Relaxed structures: P42/nmc Nb4O5(100) on Fm-3m TaN(100)

3 cells of Nb4O5(100) on 10 of TaN(100), with [010] along [01-3]; the film is strained by +4.4% and −3.6% in the plane and −0.1% along its normal. The learned potential PET-MAD placed the film on the substrate, for up to three pairs of terminations. DFT then relaxed up to 6 Å on each side of the interface, with the rest of the substrate held and the rest of the film rigid, and the same atoms of each slab alone.

The interface (60 N, 48 Nb, 60 O and 60 Ta atoms), relaxed in r2SCAN+rVV10:
228
Lattice="3.1032 6.2063 0 -12.4126 6.2063 0 0 0 40.32" pbc="T T F"
N -3.381 3.003 7.255
N -0.277 3.003 7.255
N -9.587 6.106 7.255
N -6.484 6.106 7.255
N -3.381 6.106 7.255
N -0.277 6.106 7.255
N 2.826 6.106 7.255
N -9.587 9.209 7.255
N -6.484 9.209 7.255
N -3.381 9.209 7.255
Ta -1.831 1.448 7.616
Ta -8.037 4.551 7.616
Ta -4.934 4.551 7.616
Ta -1.831 4.551 7.616
Ta 1.273 4.551 7.616
Ta -11.14 7.654 7.616
Ta -8.037 7.654 7.616
Ta -4.934 7.654 7.616
Ta -1.831 7.654 7.616
Ta -8.037 10.757 7.616
Ta -3.341 3.025 9.541
Ta -0.238 3.025 9.541
Ta -9.547 6.128 9.541
Ta -6.444 6.128 9.541
Ta -3.341 6.128 9.541
Ta -0.238 6.128 9.541
Ta 2.865 6.128 9.541
Ta -9.547 9.231 9.541
Ta -6.444 9.231 9.541
Ta -3.341 9.231 9.541
N -1.789 1.476 9.793
N -7.995 4.58 9.793
N -4.892 4.58 9.793
N -1.789 4.579 9.793
N 1.314 4.579 9.793
N -11.098 7.683 9.793
N -7.995 7.683 9.793
N -4.892 7.683 9.793
N -1.789 7.683 9.793
N -7.995 10.786 9.793
N -3.404 3.011 11.796
N -0.301 3.011 11.796
N -9.61 6.114 11.796
N -6.507 6.114 11.796
N -3.404 6.114 11.796
N -0.301 6.114 11.796
N 2.802 6.114 11.796
N -9.61 9.217 11.796
N -6.507 9.217 11.796
N -3.404 9.217 11.796
Ta -1.844 1.462 12.007
Ta -8.05 4.565 12.007
Ta -4.947 4.565 12.007
Ta -1.844 4.565 12.007
Ta 1.259 4.565 12.007
Ta -11.154 7.668 12.007
Ta -8.05 7.668 12.007
Ta -4.947 7.668 12.007
Ta -1.844 7.668 12.007
Ta -8.05 10.771 12.007
Ta -6.133 3.114 13.985
Ta -3.049 3.07 13.989
Ta 0.057 3.083 14.002
Ta -9.233 6.179 13.959
Ta -6.155 6.168 13.993
Ta -3.063 6.162 13.965
Ta 0.068 6.178 13.988
Ta -9.27 9.246 13.998
Ta -6.158 9.291 13.981
Ta -9.288 12.382 14.005
N -1.5 4.624 14.232
N -1.526 7.721 14.236
N -4.602 7.753 14.221
N -7.73 10.834 14.19
N -1.523 1.535 14.325
N -7.717 4.608 14.302
N 1.59 4.614 14.325
N -10.84 7.701 14.277
N -7.701 7.718 14.27
N -4.617 4.619 14.378
N -9.341 6.141 16.137
N -3.112 3.031 16.247
N -0.057 6.049 16.219
N -3.041 6.188 16.202
N -9.325 9.367 16.233
N -0.047 3.059 16.308
N -6.305 6.181 16.33
N -6.237 9.178 16.263
N -3.099 9.224 16.347
N -9.297 12.393 16.255
Ta -1.681 4.568 16.443
Ta -4.669 7.531 16.362
Ta -7.767 10.848 16.374
Ta -7.786 4.603 16.512
Ta -7.936 7.7 16.467
Ta -1.423 7.695 16.466
Ta -10.853 7.768 16.501
Ta -1.611 1.377 16.567
Ta -4.704 4.665 16.57
Ta 1.515 4.651 16.593
Ta -3.155 6.126 18.402
Ta -6.128 9.391 18.392
Ta -3.1 3.145 18.505
N -1.481 4.668 18.547
Ta -9.38 6.179 18.466
Ta -0.005 6.263 18.536
N -4.743 7.712 18.465
N -7.829 10.782 18.469
Ta 0.211 3.123 18.556
N -11.054 7.49 18.623
N -7.665 7.701 18.592
N -1.641 7.753 18.564
Ta -9.372 9.125 18.596
N -1.409 1.578 18.685
Ta -6.164 6.082 18.667
Ta -3.275 9.287 18.661
N -7.817 4.726 18.789
N 1.715 4.724 18.863
N -4.563 4.56 18.962
Ta -9.119 12.133 19.396
O -9.502 8.729 20.623
O -5.595 6.219 20.703
O 0.019 6.803 20.682
O -3.928 9.007 20.68
Nb -1.536 2.18 20.788
O 0.478 2.8 20.832
Nb -5.299 4.061 20.91
O -8.241 11.091 20.897
O -1.327 4.202 21.04
O 2.417 6.45 21.111
O -5.977 10.249 21.179
Nb 0.529 4.924 21.279
Nb -9.44 5.918 21.25
O -3.573 5.005 21.429
Nb -3.503 7.041 21.388
Nb -7.697 9.088 21.408
O -7.861 6.968 21.453
O -1.802 8.385 21.475
Nb -10.465 8.976 22.5
O -2.226 2.383 22.631
O -6.371 4.56 22.638
O -10.598 6.763 22.565
Nb -6.23 6.802 22.65
Nb -4.932 9.287 22.628
Nb -2.096 4.798 22.741
Nb -0.837 7.215 22.684
Nb -9.205 11.423 22.683
Nb 0.595 4.954 24.033
Nb -3.579 7.075 24.043
Nb -7.732 9.114 24.015
O 0.525 2.77 24.052
O -3.612 4.872 24.113
O 2.284 6.333 24.101
O -7.73 6.946 24.093
O -1.829 8.376 24.1
O -5.974 10.446 24.052
O -9.613 8.386 24.488
O -8.251 11.068 24.537
Nb -1.334 2.05 24.648
Nb -5.473 4.123 24.635
O -1.285 4.212 24.588
Nb -9.613 6.204 24.619
O -5.441 6.305 24.557
O 0.053 6.902 24.591
O -4.086 9.01 24.567
Nb -2.794 4.357 25.972
O 1.477 4.531 25.974
Nb -6.931 6.426 25.972
O -2.66 6.6 25.974
Nb -0.953 8.05 25.972
Nb -11.069 8.495 25.972
O -6.798 8.669 25.974
Nb -5.091 10.119 25.972
Nb -9.228 12.188 25.972
Nb -1.344 2.062 27.349
Nb -5.481 4.13 27.349
Nb -9.619 6.199 27.349
O -1.281 4.248 27.384
O -5.418 6.316 27.384
O 0.046 6.906 27.384
O -9.556 8.385 27.384
O -4.091 8.974 27.384
O -8.229 11.043 27.384
O 0.544 2.786 27.868
O -3.594 4.855 27.868
Nb 0.593 4.974 27.905
O 2.314 6.325 27.871
O -7.731 6.924 27.868
Nb -3.544 7.043 27.905
O -1.824 8.394 27.871
Nb -7.682 9.112 27.905
O -5.961 10.463 27.871
Nb -2.09 4.736 29.262
Nb -6.227 6.805 29.262
Nb -0.831 7.255 29.265
Nb -10.365 8.874 29.262
Nb -4.969 9.324 29.265
Nb -9.107 11.392 29.265
O -2.139 2.458 29.363
O -6.276 4.527 29.363
O -10.414 6.596 29.363
O 0.467 2.826 30.625
O -3.671 4.895 30.625
Nb 0.569 4.988 30.593
O 2.241 6.355 30.641
O -7.808 6.964 30.625
Nb -3.569 7.056 30.593
O -1.896 8.424 30.641
Nb -7.706 9.125 30.593
O -6.034 10.492 30.641
O -1.33 4.267 31.24
O -5.468 6.335 31.24
O -0.001 6.936 31.233
O -9.606 8.404 31.24
O -4.138 9.005 31.233
O -8.276 11.073 31.233
Nb -1.423 2.091 31.356
Nb -5.56 4.16 31.356
Nb -9.698 6.229 31.356
Nb -2.856 4.596 32.453
Nb -6.994 6.665 32.453
Nb -1.134 8.022 32.479
Nb -11.131 8.734 32.453
Nb -5.271 10.091 32.479
Nb -9.409 12.16 32.479
O 1.921 4.344 33.083
O -2.217 6.413 33.083
O -6.354 8.482 33.083

The strained slab of P42/nmc Nb4O5(100) alone (48 Nb and 60 O atoms), relaxed in r2SCAN+rVV10:
108
Lattice="3.1032 6.2063 0 -12.4126 6.2063 0 0 0 25.6" pbc="T T F"
O -1.291 4.087 6.607
O -5.429 6.156 6.607
O 0.159 6.986 6.608
O -9.566 8.224 6.607
O -3.978 9.055 6.608
O -8.116 11.124 6.608
Nb -1.367 2.058 6.94
Nb -5.505 4.127 6.94
Nb -9.642 6.196 6.94
O 0.49 2.663 7.214
O -3.648 4.73 7.214
Nb 0.549 4.979 7.188
O 2.367 6.418 7.214
O -7.786 6.798 7.214
Nb -3.589 7.048 7.188
O -1.771 8.486 7.214
Nb -7.726 9.117 7.188
O -5.909 10.554 7.214
Nb -2.094 4.761 8.464
Nb -6.231 6.829 8.464
Nb -0.861 7.225 8.464
Nb -10.369 8.898 8.464
Nb -4.999 9.294 8.464
Nb -9.136 11.363 8.464
O -2.198 2.474 8.565
O -6.336 4.543 8.565
O -10.473 6.612 8.565
O 0.582 2.773 9.945
O -3.556 4.842 9.945
Nb 0.604 4.952 9.863
O 2.333 6.278 9.944
O -7.693 6.911 9.945
Nb -3.534 7.021 9.863
O -1.805 8.346 9.944
Nb -7.671 9.09 9.863
O -5.943 10.415 9.944
O -1.266 4.212 10.388
O -5.404 6.28 10.388
O 0.073 6.893 10.389
O -9.541 8.349 10.388
O -4.065 8.962 10.389
O -8.202 11.031 10.389
Nb -1.276 2.013 10.519
Nb -5.413 4.082 10.519
Nb -9.551 6.151 10.519
Nb -2.744 4.318 11.825
O 1.528 4.492 11.827
Nb -6.881 6.387 11.825
O -2.61 6.561 11.827
Nb -0.903 8.011 11.826
Nb -11.019 8.456 11.825
O -6.748 8.63 11.827
Nb -5.041 10.08 11.826
Nb -9.178 12.149 11.826
Nb -1.294 2.022 13.203
Nb -5.431 4.091 13.203
O -1.231 4.209 13.238
Nb -9.569 6.16 13.203
O -5.368 6.277 13.238
O 0.096 6.866 13.238
O -9.506 8.346 13.238
O -4.041 8.935 13.238
O -8.179 11.004 13.238
O 0.594 2.747 13.722
O -3.543 4.816 13.722
O 2.364 6.286 13.724
O -7.681 6.885 13.722
O -1.774 8.355 13.724
O -5.911 10.423 13.724
Nb 0.643 4.935 13.759
Nb -3.494 7.004 13.759
Nb -7.632 9.072 13.759
Nb -2.04 4.697 15.116
Nb -6.177 6.766 15.116
Nb -0.781 7.216 15.119
Nb -10.315 8.835 15.116
Nb -4.919 9.284 15.119
Nb -9.056 11.353 15.119
O -2.088 2.419 15.217
O -6.226 4.488 15.217
O -10.364 6.556 15.217
Nb 0.619 4.949 16.446
Nb -3.519 7.017 16.446
Nb -7.656 9.086 16.446
O 0.517 2.787 16.479
O -3.621 4.856 16.479
O 2.291 6.316 16.494
O -7.758 6.925 16.479
O -1.846 8.385 16.494
O -5.984 10.453 16.494
O -1.28 4.228 17.094
O -5.418 6.296 17.094
O 0.049 6.896 17.087
O -9.556 8.365 17.094
O -4.088 8.965 17.087
O -8.226 11.034 17.087
Nb -1.373 2.052 17.21
Nb -5.51 4.121 17.21
Nb -9.648 6.189 17.21
Nb -2.806 4.557 18.307
Nb -6.943 6.625 18.307
Nb -1.083 7.983 18.333
Nb -11.081 8.694 18.307
Nb -5.221 10.052 18.333
Nb -9.359 12.121 18.333
O 1.971 4.305 18.937
O -2.167 6.374 18.937
O -6.304 8.443 18.937
